Relaxed structures from a DFT study of an N vacancy near the interface of Si4O5N2 on Si(001)

They can include metastable forms and reference structures, such as a clean host or a free molecule. Learned potentials proposed many of the starting structures, and made any amorphous part.

A periodic cell (H6N21O54Si154, net moment 1 μB), relaxed in r2SCAN:
235
Lattice="11.5491 0 0 0 11.5491 0 -0.5436 -0.5228 28.8671" pbc="T T T"
O 10.934 7.269 0.159
O 0.413 11.322 0.282
O 3.321 11.293 0.306
Si 9.316 3.818 0.549
Si 10.319 11.397 0.48
Si 2.224 3.51 0.589
O 5.147 5.996 0.562
Si 4.583 7.512 0.632
Si 4.966 11.228 0.601
Si 5.21 3.247 0.77
Si 9.488 7.421 0.996
Si 2.285 7.562 0.996
Si 1.864 11.321 1.102
Si 9.581 1.766 1.795
O 5.573 8.043 1.814
Si 9.568 9.557 1.944
Si 5.474 5.198 2.001
Si 1.814 5.485 1.98
Si 5.504 1.437 2.106
Si 1.859 1.803 2.201
Si 9.387 5.487 2.214
Si 5.554 9.635 2.262
Si 1.833 9.395 2.364
Si 7.599 1.698 3.244
Si 11.376 1.837 3.391
Si 11.423 5.527 3.399
Si 7.393 5.576 3.393
Si 7.631 9.627 3.374
Si 3.66 5.53 3.48
Si 11.354 9.433 3.499
Si 3.716 1.702 3.605
Si 3.708 9.54 3.719
Si 7.509 3.626 4.719
Si 7.509 7.582 4.688
Si 11.396 3.68 4.843
Si 11.372 7.47 4.791
Si 11.381 11.427 4.768
Si 7.596 11.46 4.803
Si 3.714 3.662 4.897
Si 3.714 7.486 4.854
Si 3.659 11.425 5.031
Si 9.43 3.68 6.147
Si 9.422 7.507 6.119
Si 1.763 3.662 6.223
Si 5.658 3.651 6.204
Si 1.751 7.512 6.171
Si 5.653 7.534 6.173
Si 1.687 11.415 6.24
Si 5.672 11.406 6.211
Si 9.492 11.424 6.178
Si 5.665 5.606 7.545
Si 9.434 5.608 7.529
Si 1.726 9.455 7.524
Si 5.632 9.461 7.545
Si 9.459 9.458 7.494
Si 5.64 1.747 7.586
Si 1.74 1.762 7.602
Si 9.469 1.775 7.56
Si 1.761 5.609 7.567
Si 3.694 1.738 8.916
Si 7.552 1.744 8.938
Si -0.169 1.765 8.949
Si 3.713 5.617 8.91
Si 7.551 5.612 8.945
Si 11.37 5.613 8.917
Si 3.663 9.479 8.869
Si 7.556 9.472 8.904
Si 11.371 9.47 8.892
Si -0.16 -0.174 10.304
Si 3.673 -0.18 10.283
Si 7.542 -0.175 10.318
Si -0.159 3.68 10.291
Si 3.698 3.663 10.259
Si 7.539 3.665 10.277
Si -0.16 7.572 10.262
Si 3.678 7.579 10.255
Si 7.552 7.566 10.28
Si 1.784 3.648 11.639
Si 9.456 3.628 11.622
Si 5.611 3.676 11.63
Si 1.757 7.546 11.649
Si 5.603 7.647 11.613
Si 9.485 7.59 11.632
Si 1.774 -0.179 11.687
Si 5.581 -0.169 11.662
Si 9.476 -0.164 11.685
Si 9.5 5.597 12.851
Si 5.552 5.684 12.857
Si 5.581 1.751 13.02
Si 1.757 5.579 12.966
Si 1.758 1.747 13.069
Si 9.466 1.748 13.072
Si 1.817 9.45 13.074
Si 5.633 9.516 13.114
Si 9.475 9.484 13.077
Si 7.535 5.759 14.051
Si -0.204 5.412 14.275
Si 3.695 5.68 14.308
Si 7.495 1.724 14.393
Si 3.69 1.802 14.442
Si -0.127 9.405 14.41
Si -0.162 1.703 14.473
Si 3.721 9.45 14.525
Si 7.582 9.628 14.512
Si 7.353 3.854 15.316
Si -0.119 7.346 15.538
Si 7.537 7.55 15.579
Si 3.611 3.81 15.733
Si -0.133 -0.255 15.833
Si 3.763 -0.116 15.821
Si -0.257 3.598 15.897
Si 3.734 7.476 15.887
Si 7.654 -0.014 16.066
Si 9.06 3.86 16.823
Si 5.609 4.473 16.772
Si 9.481 7.1 16.781
Si 1.685 6.864 16.949
Si 5.794 6.825 16.956
Si 1.795 0.171 17.068
H 1.765 1.669 17.067
Si 1.741 4.349 17.114
Si 5.607 -0.06 17.313
N 9.296 5.45 17.441
Si 9.731 -0.004 17.484
O 8.275 2.791 17.887
O 1.32 7.833 18.237
O 5.968 3.983 18.324
O 5.363 10.121 18.259
N 5.624 1.341 18.391
N 9.74 7.687 18.418
O 10.352 1.162 18.509
O 6.314 7.028 18.509
O 9.465 10.309 18.506
Si 6.819 2.637 18.63
O 2.099 3.68 18.591
Si 9.717 6.056 18.964
Si 1.874 -0.062 19.42
Si 9.358 8.99 19.436
O 11.15 5.468 19.468
O 3.391 8.639 19.508
Si 4.422 9.887 19.585
Si 1.788 8.366 19.684
N 3.573 -0.153 19.754
Si 4.584 1.234 19.835
Si 7.148 7.141 19.902
Si 10.93 1.364 20.038
N 1.134 1.503 20.025
N 7.768 8.778 20.049
Si 2.058 3.039 20.092
N 8.502 6.002 20.14
N 1.182 9.982 20.071
O 7.165 2.482 20.196
N 3.681 2.523 20.616
O 1.376 7.1 20.692
Si 0.478 5.696 20.826
O 10.35 9.043 20.77
O 10.624 0.021 20.88
O 10.148 2.527 20.858
H 6.159 6.88 20.947
O 5.339 9.574 20.874
O 7.151 -0.149 21.003
O 1.403 4.306 20.984
Si 6.927 9.803 21.148
Si -0.119 10.202 21.178
Si 6.747 1.417 21.388
Si 9.039 5.673 21.731
N 10.779 5.864 22.03
Si 4.665 2.531 22.121
Si 9.251 2.682 22.235
O 8.651 4.182 22.208
O 7.975 1.713 22.446
H 4.92 3.954 22.465
O 8.14 6.725 22.57
O 7.308 9.296 22.652
O 0.488 10.365 22.673
Si 7.251 7.824 23.334
O 3.987 1.851 23.444
O 5.67 7.407 23.365
O 10.203 2.416 23.512
Si 10.985 6.147 23.718
H 1.217 4.651 23.752
O 10.829 7.729 24.075
Si 1.012 10.879 24.142
O 2.538 -0.115 24.234
H 7.104 4.383 24.311
N 0.886 5.439 24.294
O 3.25 8.076 24.317
O 9.67 5.521 24.454
O 0.096 0.561 24.644
Si 4.727 7.495 24.676
Si 3.629 0.972 24.768
Si 10.499 1.663 24.909
N 7.861 7.739 24.931
N 7.134 4.946 25.15
N 0.898 9.477 25.114
Si 8.409 6.075 25.313
Si 10.929 8.744 25.343
O 4.935 0.206 25.353
O 4.617 6.01 25.361
O 9.813 9.905 25.421
Si 2.216 8.488 25.52
O 9.22 0.907 25.561
N 5.397 8.599 25.813
O 10.974 2.801 25.943
Si 1.373 5.529 25.948
O 3.087 1.942 25.964
Si 7.077 8.813 26.041
N 7.293 10.531 26.01
Si 5.755 5.129 26.146
O 1.829 7.06 26.19
Si 8.917 11.008 26.221
O 2.494 4.435 26.357
Si 5.938 -0.108 26.61
O 2.974 9.366 26.633
N 5.124 3.647 26.747
O 10.903 7.907 26.723
Si 3.43 3.234 26.925
N 8.893 6.141 26.939
N 0.032 5.243 27
O 6.493 1.278 27.241
Si 4.466 9.084 27.157
Si -0.384 3.604 27.325
O 6.315 6.007 27.406
Si 10.484 6.497 27.42
O 7.463 8.362 27.56
O 9.246 11.015 27.814
Si 6.103 2.729 27.883
Si 7.644 6.773 27.943
N 5.11 10.526 27.854
O 0.737 2.787 28.144
O 4.384 7.87 28.203
O 9.925 3.596 28.329
O 7.464 3.407 28.433
H 1.228 7.296 28.508
N 3.212 2.913 28.647

A periodic cell (H6N21O54Si154, charge +1), relaxed in HSE06:
235
Lattice="11.5491 0 0 0 11.5491 0 -0.5436 -0.5228 28.8671" pbc="T T T"
O 10.912 7.292 0.164
O 0.388 11.343 0.311
O 3.296 11.306 0.327
Si 10.298 11.415 0.515
Si 2.203 3.54 0.614
Si 9.292 3.83 0.562
O 5.132 6.029 0.584
Si 4.937 11.254 0.618
Si 4.562 7.54 0.659
Si 5.174 3.28 0.784
Si 9.471 7.444 1.006
Si 2.267 7.577 1.032
Si 1.84 11.34 1.125
Si 9.565 1.786 1.82
O 5.561 8.074 1.828
Si 5.452 5.227 2.018
Si 1.802 5.502 2.015
Si 9.554 9.574 1.971
Si 5.48 1.465 2.116
Si 1.846 1.824 2.219
Si 9.373 5.505 2.222
Si 5.537 9.661 2.281
Si 1.813 9.415 2.387
Si 7.581 1.713 3.258
Si 11.363 1.855 3.41
Si 11.405 5.542 3.418
Si 7.38 5.589 3.408
Si 7.615 9.644 3.393
Si 3.647 5.551 3.505
Si 11.337 9.446 3.524
Si 3.701 1.721 3.624
Si 3.692 9.559 3.736
Si 7.497 3.639 4.732
Si 7.497 7.596 4.701
Si 7.584 -0.072 4.818
Si 11.358 7.482 4.809
Si 11.368 11.444 4.783
Si 3.704 3.678 4.915
Si 11.382 3.695 4.861
Si 3.7 7.505 4.872
Si 3.647 11.443 5.048
Si 9.409 7.519 6.134
Si 9.482 -0.112 6.192
Si 1.75 3.676 6.237
Si 5.649 3.663 6.218
Si 9.416 3.691 6.162
Si 1.737 7.524 6.186
Si 5.644 7.547 6.185
Si 5.662 11.42 6.223
Si 1.672 11.428 6.253
Si 9.424 5.618 7.541
Si 1.713 9.467 7.535
Si 9.452 9.469 7.508
Si 1.729 1.773 7.614
Si 5.633 1.759 7.598
Si 9.461 1.785 7.573
Si 1.75 5.62 7.58
Si 5.656 5.618 7.554
Si 5.624 9.474 7.553
Si 3.685 1.746 8.923
Si 7.546 1.752 8.949
Si 3.706 5.626 8.915
Si 11.359 5.622 8.929
Si 3.655 9.49 8.871
Si 7.547 9.482 8.911
Si 11.364 9.476 8.909
Si 11.371 1.772 8.964
Si 7.541 5.622 8.953
Si -0.165 -0.168 10.321
Si 3.668 -0.174 10.287
Si 7.536 -0.168 10.325
Si -0.165 3.688 10.302
Si 3.694 3.672 10.26
Si 7.535 3.674 10.282
Si -0.165 7.575 10.279
Si 3.669 7.591 10.252
Si 7.544 7.576 10.284
Si 9.448 3.639 11.631
Si 1.785 3.657 11.64
Si 5.606 3.676 11.628
Si 9.473 7.599 11.64
Si 5.592 7.654 11.607
Si 1.777 -0.176 11.697
Si 5.575 -0.166 11.665
Si 9.466 -0.16 11.695
Si 1.762 7.547 11.658
Si 5.544 5.686 12.84
Si 9.494 5.608 12.859
Si 5.575 1.753 13.021
Si 1.778 5.58 12.977
Si 1.766 1.758 13.066
Si 9.453 1.755 13.074
Si 1.814 9.448 13.081
Si 5.625 9.516 13.111
Si 9.461 9.488 13.089
Si 7.513 5.766 14.041
Si -0.191 5.448 14.262
Si 3.725 5.65 14.326
Si -0.161 1.722 14.447
Si 7.482 1.725 14.399
Si -0.134 9.413 14.412
Si 3.694 1.812 14.451
Si 3.724 9.427 14.525
Si 7.561 9.613 14.522
Si 7.338 3.865 15.309
Si -0.106 7.364 15.56
Si 7.526 7.529 15.589
Si -0.144 -0.228 15.806
Si 3.734 -0.127 15.801
Si -0.234 3.628 15.843
Si 3.662 3.798 15.787
Si 3.765 7.447 15.884
Si 7.624 -0.025 16.07
Si 9.097 3.878 16.744
Si 9.481 7.082 16.772
Si 5.673 4.417 16.887
Si 1.718 6.873 16.948
Si 1.778 0.191 17.049
Si 5.806 6.787 16.994
H 1.776 1.69 17.059
Si 1.737 4.37 17.075
Si 5.545 -0.099 17.31
N 9.284 5.439 17.448
Si 9.724 0.005 17.453
O 8.333 2.719 17.727
O 1.449 7.832 18.268
O 5.281 10.094 18.258
N 5.578 1.289 18.444
O 6.112 3.838 18.424
N 9.721 7.676 18.41
O 10.338 1.159 18.498
Si 6.951 2.448 18.547
O 6.3 7.064 18.544
O 9.502 10.307 18.475
O 2.011 3.707 18.574
Si 9.677 6.056 18.971
Si 1.846 -0.052 19.395
Si 9.386 8.997 19.405
O 11.105 5.482 19.491
Si 4.414 9.94 19.636
Si 1.809 8.369 19.737
O 3.423 8.667 19.715
N 3.544 -0.106 19.78
Si 4.484 1.301 19.787
O 7.604 1.819 19.903
Si 7.146 7.203 19.919
Si 10.911 1.354 20.015
N 1.098 1.503 20.002
N 7.791 8.844 20.027
Si 1.947 3.068 20.055
N 1.175 9.996 20.058
N 8.466 6.033 20.159
N 3.569 2.572 20.57
O 1.329 7.113 20.725
O 10.361 9.047 20.75
Si 0.421 5.715 20.847
O 10.582 0.016 20.861
O 10.193 2.528 20.881
O 5.433 9.845 20.885
O 1.342 4.316 20.985
H 6.151 7.013 20.975
Si 7.221 0.84 21.141
Si 7.038 9.901 21.151
Si -0.123 10.213 21.165
O 5.518 1.312 21.251
Si 8.982 5.655 21.75
Si 4.491 2.5 22.046
N 10.718 5.855 22.05
O 8.575 4.12 22.144
Si 9.26 2.657 22.22
O 8.064 1.523 22.331
H 5.275 3.707 22.311
O 8.067 6.698 22.585
O 7.367 9.33 22.641
O 0.48 10.399 22.653
Si 7.231 7.853 23.337
O 3.972 1.885 23.422
O 5.639 7.504 23.354
O 10.117 2.443 23.556
Si 10.936 6.163 23.736
H 1.093 4.608 23.8
O 10.793 7.742 24.096
Si 0.982 10.905 24.133
O 2.5 -0.057 24.221
N 0.836 5.449 24.298
O 3.228 8.109 24.316
H 7.095 4.378 24.355
O 9.607 5.535 24.438
O 0.052 0.583 24.612
Si 4.707 7.542 24.681
Si 3.597 1.003 24.782
Si 10.467 1.676 24.942
N 7.822 7.767 24.935
N 0.872 9.501 25.097
N 7.105 4.971 25.169
O 4.906 0.238 25.343
O 4.615 6.047 25.34
Si 8.372 6.106 25.325
Si 10.905 8.766 25.359
Si 2.189 8.51 25.516
O 9.785 9.919 25.452
O 9.202 0.916 25.599
N 5.364 8.632 25.83
O 3.074 2 25.944
O 10.974 2.809 25.958
Si 1.335 5.549 25.951
N 7.262 10.56 26.024
Si 7.043 8.842 26.056
Si 5.731 5.167 26.161
O 1.793 7.08 26.167
Si 8.89 11.018 26.262
O 2.466 4.468 26.354
Si 5.899 -0.082 26.619
O 2.94 9.382 26.633
O 10.9 7.928 26.733
N 5.095 3.69 26.762
Si 3.405 3.279 26.941
N 8.875 6.184 26.939
N -0.001 5.262 27.005
O 6.436 1.313 27.235
Si 4.427 9.11 27.175
Si -0.412 3.624 27.342
O 6.297 6.048 27.41
Si 10.464 6.524 27.431
O 7.441 8.391 27.565
O 9.214 11.02 27.849
Si 6.066 2.757 27.901
N 5.068 10.557 27.859
Si 7.629 6.807 27.952
O 0.703 2.826 28.178
O 4.342 7.905 28.226
O 9.876 3.602 28.313
O 7.428 3.409 28.466
H 1.218 7.287 28.535
N 3.181 2.947 28.651

A periodic cell (H6N21O54Si154, net moment 1 μB), relaxed in HSE06:
235
Lattice="11.5491 0 0 0 11.5491 0 -0.5436 -0.5228 28.8671" pbc="T T T"
O 10.923 7.267 0.164
O 0.394 11.334 0.318
O 3.302 11.299 0.335
Si 10.302 11.406 0.512
Si 2.209 3.529 0.61
Si 9.303 3.816 0.56
O 5.133 6.014 0.593
Si 4.944 11.235 0.619
Si 4.569 7.527 0.666
Si 5.178 3.265 0.786
Si 9.481 7.429 1
Si 2.271 7.57 1.032
Si 1.847 11.332 1.129
Si 9.571 1.776 1.823
O 5.556 8.056 1.847
Si 5.454 5.211 2.023
Si 1.806 5.493 2.013
Si 9.559 9.562 1.965
Si 5.484 1.451 2.118
Si 1.85 1.818 2.221
Si 9.378 5.494 2.221
Si 5.537 9.648 2.286
Si 1.818 9.407 2.39
Si 7.583 1.708 3.258
Si 11.367 1.85 3.412
Si 11.409 5.536 3.418
Si 7.383 5.582 3.407
Si 7.619 9.636 3.39
Si 3.648 5.543 3.507
Si 11.339 9.442 3.523
Si 3.705 1.714 3.625
Si 3.693 9.553 3.742
Si 7.496 3.634 4.733
Si 7.497 7.59 4.7
Si 7.583 -0.078 4.816
Si 11.358 7.478 4.809
Si 11.368 11.439 4.785
Si 3.704 3.672 4.917
Si 11.383 3.691 4.862
Si 3.7 7.499 4.874
Si 3.646 11.439 5.051
Si 9.407 7.516 6.132
Si 9.479 -0.113 6.19
Si 1.751 3.674 6.238
Si 5.648 3.661 6.22
Si 9.415 3.689 6.161
Si 1.737 7.522 6.187
Si 5.643 7.544 6.187
Si 5.661 11.417 6.224
Si 1.672 11.427 6.255
Si 9.42 5.618 7.541
Si 1.712 9.466 7.536
Si 9.445 9.469 7.504
Si 1.727 1.773 7.615
Si 5.629 1.757 7.599
Si 9.455 1.785 7.572
Si 1.749 5.619 7.581
Si 5.652 5.617 7.557
Si 5.62 9.472 7.556
Si 3.681 1.748 8.926
Si 7.54 1.753 8.949
Si 3.701 5.628 8.92
Si 11.356 5.625 8.926
Si 3.651 9.49 8.877
Si 7.544 9.484 8.913
Si 11.357 9.482 8.901
Si 11.366 1.776 8.959
Si 7.538 5.624 8.955
Si -0.173 -0.164 10.312
Si 3.66 -0.17 10.291
Si 7.53 -0.164 10.327
Si -0.172 3.692 10.298
Si 3.685 3.674 10.266
Si 7.527 3.676 10.284
Si -0.174 7.584 10.268
Si 3.664 7.591 10.262
Si 7.539 7.578 10.287
Si 9.443 3.64 11.626
Si 1.772 3.661 11.643
Si 5.599 3.685 11.633
Si 9.473 7.604 11.637
Si 5.59 7.66 11.617
Si 1.76 -0.167 11.693
Si 5.569 -0.159 11.668
Si 9.464 -0.152 11.692
Si 1.742 7.56 11.653
Si 9.489 5.61 12.851
Si 5.539 5.694 12.854
Si 5.568 1.762 13.023
Si 1.743 5.593 12.968
Si 1.744 1.76 13.07
Si 9.453 1.762 13.074
Si 1.802 9.461 13.079
Si 5.62 9.526 13.118
Si 9.461 9.496 13.082
Si 7.522 5.772 14.044
Si -0.216 5.427 14.276
Si 3.684 5.689 14.303
Si 7.483 1.735 14.393
Si 3.677 1.813 14.44
Si -0.142 9.418 14.414
Si -0.176 1.72 14.472
Si 3.707 9.458 14.526
Si 7.568 9.64 14.516
Si 7.342 3.869 15.31
Si -0.132 7.357 15.542
Si 7.526 7.556 15.573
Si 3.598 3.822 15.725
Si -0.15 -0.235 15.83
Si 3.744 -0.105 15.817
Si -0.272 3.615 15.893
Si 3.728 7.479 15.88
Si 7.638 0 16.066
Si 9.043 3.875 16.822
Si 5.596 4.486 16.76
Si 9.466 7.103 16.781
Si 1.68 6.868 16.94
H 1.749 1.697 17.04
Si 5.788 6.834 16.954
Si 1.778 0.198 17.058
Si 1.73 4.359 17.105
Si 5.585 -0.044 17.31
N 9.284 5.459 17.448
Si 9.715 0.011 17.484
O 8.25 2.8 17.871
O 1.33 7.831 18.233
O 5.947 3.989 18.308
O 5.344 10.141 18.254
N 5.602 1.355 18.382
N 9.713 7.699 18.413
O 10.329 1.168 18.518
O 6.313 7.042 18.504
O 9.452 10.316 18.492
Si 6.797 2.648 18.619
O 2.081 3.695 18.584
Si 9.698 6.074 18.97
Si 1.86 -0.045 19.409
Si 9.346 9.007 19.43
O 11.128 5.493 19.478
O 3.384 8.655 19.509
Si 4.407 9.908 19.581
N 3.557 -0.135 19.742
Si 1.784 8.376 19.677
Si 4.567 1.25 19.826
Si 7.139 7.167 19.9
Si 10.918 1.368 20.042
N 1.119 1.518 20.013
N 7.758 8.803 20.05
Si 2.039 3.054 20.083
N 8.489 6.029 20.149
N 1.177 9.993 20.056
O 7.141 2.489 20.182
N 3.658 2.531 20.612
O 1.366 7.117 20.688
Si 0.463 5.718 20.828
O 10.348 9.057 20.754
O 10.63 0.024 20.881
O 10.135 2.516 20.878
H 6.144 6.912 20.942
O 5.325 9.595 20.866
O 7.126 -0.132 21.022
O 1.385 4.324 20.973
Si 6.909 9.82 21.151
Si -0.116 10.206 21.17
Si 6.719 1.436 21.379
Si 9.027 5.694 21.738
N 10.768 5.893 22.036
Si 4.635 2.541 22.119
Si 9.229 2.689 22.243
O 8.657 4.197 22.2
O 7.935 1.746 22.442
H 4.873 3.963 22.473
O 8.113 6.732 22.578
O 7.282 9.299 22.65
O 0.496 10.358 22.665
Si 7.224 7.832 23.338
O 3.982 1.842 23.442
O 5.645 7.42 23.378
O 10.155 2.414 23.536
H 1.208 4.682 23.745
Si 10.965 6.166 23.727
O 10.807 7.742 24.098
Si 0.999 10.879 24.138
O 2.514 -0.097 24.247
H 7.092 4.387 24.335
N 0.859 5.449 24.303
O 3.235 8.077 24.337
O 9.645 5.54 24.451
O 0.063 0.55 24.623
Si 4.713 7.503 24.696
Si 3.616 0.981 24.774
Si 10.479 1.655 24.921
N 7.831 7.752 24.936
N 0.886 9.481 25.119
N 7.121 4.958 25.166
Si 8.39 6.095 25.316
O 4.912 0.205 25.368
O 4.614 6.02 25.379
Si 10.918 8.751 25.366
Si 2.198 8.486 25.535
O 9.795 9.901 25.468
O 9.213 0.901 25.595
N 5.376 8.607 25.835
O 3.09 1.961 25.966
O 10.981 2.78 25.956
Si 1.35 5.53 25.954
N 7.273 10.54 26.037
Si 7.055 8.823 26.054
Si 5.749 5.141 26.166
O 1.81 7.058 26.199
Si 8.9 11.008 26.258
O 2.474 4.44 26.36
Si 5.91 -0.104 26.627
O 10.909 7.907 26.738
O 2.953 9.355 26.655
N 5.11 3.664 26.768
Si 3.417 3.249 26.934
N 8.884 6.162 26.938
N 0.009 5.238 27.002
Si 4.444 9.087 27.18
O 6.451 1.285 27.258
Si -0.406 3.6 27.332
O 6.312 6.012 27.426
Si 10.473 6.5 27.427
O 7.447 8.369 27.568
Si 6.074 2.735 27.905
Si 7.64 6.785 27.947
N 5.084 10.532 27.872
O 9.222 11.019 27.851
O 0.703 2.807 28.184
O 4.368 7.888 28.24
O 9.883 3.584 28.31
O 7.432 3.392 28.477
H 1.218 7.285 28.54
N 3.188 2.933 28.655

A periodic cell (H6N21O54Si154, charge -1), relaxed in HSE06:
235
Lattice="11.5491 0 0 0 11.5491 0 -0.5436 -0.5228 28.8671" pbc="T T T"
O 10.963 7.261 0.162
O 0.427 11.325 0.312
O 3.336 11.28 0.337
Si 10.335 11.416 0.481
Si 2.268 3.505 0.606
Si 9.334 3.814 0.572
O 5.142 5.987 0.595
Si 4.976 11.201 0.636
Si 4.588 7.503 0.672
Si 5.21 3.235 0.768
Si 9.519 7.418 0.996
Si 2.291 7.555 1.028
Si 1.877 11.318 1.127
Si 9.597 1.769 1.82
O 5.566 8.025 1.865
Si 9.576 9.561 1.941
Si 5.466 5.181 2.022
Si 1.835 5.475 2.006
Si 5.507 1.431 2.12
Si 1.881 1.804 2.221
Si 9.394 5.49 2.228
Si 5.547 9.618 2.303
Si 1.832 9.392 2.386
Si 7.604 1.699 3.256
Si 11.39 1.841 3.408
Si 11.429 5.523 3.414
Si 7.394 5.572 3.406
Si 7.638 9.623 3.384
Si 3.662 5.528 3.509
Si 11.347 9.437 3.511
Si 3.725 1.699 3.628
Si 3.698 9.536 3.749
Si 7.505 3.626 4.734
Si 7.503 7.581 4.699
Si 11.363 7.471 4.801
Si 11.375 11.43 4.782
Si 7.592 11.46 4.811
Si 3.706 3.659 4.92
Si 11.391 3.682 4.862
Si 3.7 7.483 4.878
Si 3.647 11.426 5.051
Si 9.412 7.508 6.131
Si 1.751 3.665 6.244
Si 5.649 3.656 6.217
Si 9.421 3.683 6.163
Si 1.734 7.515 6.188
Si 5.643 7.537 6.183
Si 5.662 11.412 6.215
Si 9.483 11.428 6.191
Si 1.672 11.419 6.257
Si 9.417 5.614 7.545
Si 1.703 9.459 7.539
Si 5.606 9.47 7.542
Si 9.439 9.461 7.509
Si 1.716 1.765 7.62
Si 5.618 1.752 7.592
Si 9.449 1.778 7.574
Si 1.739 5.614 7.585
Si 5.644 5.612 7.555
Si 3.671 1.744 8.925
Si 7.524 1.752 8.942
Si 3.692 5.626 8.922
Si 11.348 5.623 8.937
Si 3.643 9.488 8.874
Si 7.518 9.485 8.9
Si 11.349 9.476 8.911
Si 11.355 1.77 8.968
Si 7.525 5.623 8.952
Si -0.192 -0.168 10.326
Si 3.645 -0.174 10.29
Si 7.495 -0.166 10.316
Si -0.189 3.688 10.306
Si 3.668 3.67 10.266
Si 7.501 3.674 10.276
Si -0.189 7.581 10.287
Si 3.648 7.592 10.262
Si 7.498 7.586 10.274
Si 9.412 3.644 11.62
Si 5.577 3.679 11.636
Si 9.422 7.632 11.616
Si 5.56 7.651 11.631
Si 1.752 -0.169 11.701
Si 5.543 -0.155 11.677
Si 9.419 -0.154 11.677
Si 1.756 3.658 11.65
Si 1.739 7.565 11.671
Si 9.404 5.64 12.807
Si 5.488 5.677 12.869
Si 5.532 1.767 13.04
Si 1.731 5.592 12.977
Si 1.739 1.758 13.08
Si 9.401 1.755 13.054
Si 1.792 9.47 13.102
Si 5.592 9.527 13.123
Si 9.414 9.508 13.082
Si 7.464 5.748 14.062
Si 11.256 5.503 14.184
Si -0.22 1.705 14.417
Si 7.447 1.733 14.407
Si 3.657 5.636 14.357
Si -0.183 9.457 14.4
Si 3.656 1.826 14.488
Si 7.524 9.635 14.535
Si 3.704 9.476 14.559
Si 7.254 3.855 15.348
Si -0.187 7.402 15.517
Si 7.458 7.536 15.581
Si 11.15 3.667 15.692
Si -0.166 -0.212 15.831
Si 3.767 -0.085 15.869
Si 3.539 3.797 15.857
Si 3.705 7.469 15.877
Si 7.594 0.001 16.085
Si 9 3.87 16.804
Si 9.415 7.098 16.757
Si 1.479 4.419 16.943
Si 5.567 4.42 16.9
Si 1.633 6.919 16.905
Si 1.776 0.227 17.049
H 1.732 1.721 16.968
Si 5.738 6.781 16.988
Si 5.592 0.003 17.433
N 9.258 5.453 17.425
Si 9.672 0.002 17.47
O 8.303 2.777 17.881
O 1.394 7.884 18.22
O 5.319 10.165 18.318
O 1.139 3.754 18.377
O 6.084 3.963 18.41
N 9.647 7.698 18.38
O 10.263 1.142 18.515
O 6.275 7.006 18.527
O 9.384 10.298 18.459
N 5.7 1.327 18.55
Si 6.897 2.588 18.733
Si 9.651 6.082 18.948
Si 1.868 0.026 19.4
Si 9.311 8.997 19.409
N 3.412 2.859 19.474
O 11.097 5.628 19.458
O 3.4 8.754 19.622
Si 1.832 3.139 19.727
Si 1.799 8.443 19.681
Si 4.397 10.042 19.674
N 3.542 -0.02 19.799
Si 4.35 1.562 19.797
Si 7.112 7.104 19.915
Si 10.913 1.36 20.008
N 1.061 1.511 19.959
N 1.151 10.05 20.022
N 7.743 8.722 20.053
N 8.467 5.974 20.151
O 7.373 2.36 20.268
O 1.353 7.19 20.684
O 10.329 9.082 20.719
O 10.29 2.61 20.838
O 1.371 4.388 20.822
Si 0.475 5.767 20.774
O 10.586 0.053 20.901
O 5.37 9.762 20.941
O 7.469 -0.256 20.954
H 6.124 6.869 20.971
Si -0.137 10.238 21.14
Si 6.976 9.774 21.152
Si 7.204 1.259 21.495
Si 9.059 5.655 21.728
Si 5.114 1.974 22.025
N 10.791 5.892 22.022
H 5.323 3.442 22.117
O 8.745 4.149 22.237
Si 9.515 2.729 22.263
O 8.439 1.561 22.489
O 8.134 6.665 22.596
O 7.33 9.252 22.66
O 0.483 10.354 22.651
Si 7.268 7.79 23.342
O 4.253 1.592 23.383
O 5.69 7.383 23.393
O 10.464 2.537 23.559
H 1.308 4.733 23.697
Si 11.004 6.15 23.706
O 10.833 7.726 24.084
Si 1.047 10.846 24.109
O 2.571 -0.153 24.214
H 7.125 4.387 24.322
N 0.9 5.44 24.294
O 3.291 8.051 24.348
O 9.707 5.518 24.469
O 0.149 0.521 24.658
Si 3.72 0.884 24.727
Si 4.764 7.476 24.709
Si 10.593 1.658 24.913
N 7.884 7.725 24.941
N 0.941 9.446 25.098
N 7.172 4.934 25.169
Si 8.444 6.07 25.315
Si 10.967 8.73 25.347
O 4.938 0.082 25.431
O 4.66 5.995 25.397
O 9.274 0.895 25.496
Si 2.248 8.459 25.537
O 9.854 9.889 25.459
O 3.188 1.944 25.863
Si 1.394 5.503 25.94
N 5.434 8.577 25.85
O 11.019 2.734 26.026
N 7.338 10.518 26.047
Si 7.117 8.8 26.055
Si 5.802 5.115 26.169
O 1.867 7.027 26.207
Si 8.964 11.021 26.213
O 2.51 4.396 26.34
Si 5.968 -0.155 26.661
O 10.954 7.888 26.726
O 3.003 9.325 26.663
N 5.163 3.635 26.763
Si 3.469 3.204 26.883
N 8.931 6.137 26.941
N 0.061 5.223 27.007
Si 4.495 9.055 27.189
O 6.492 1.251 27.269
Si -0.364 3.594 27.363
O 6.36 5.979 27.439
Si 10.52 6.486 27.423
O 7.503 8.345 27.571
O 9.292 -0.473 27.811
Si 6.12 2.708 27.9
Si 7.688 6.76 27.946
N 5.146 10.483 27.91
O 0.731 2.783 28.214
O 4.408 7.852 28.247
O 9.935 3.619 28.355
O 7.482 3.365 28.462
H 1.249 7.273 28.532
N 3.23 2.884 28.616
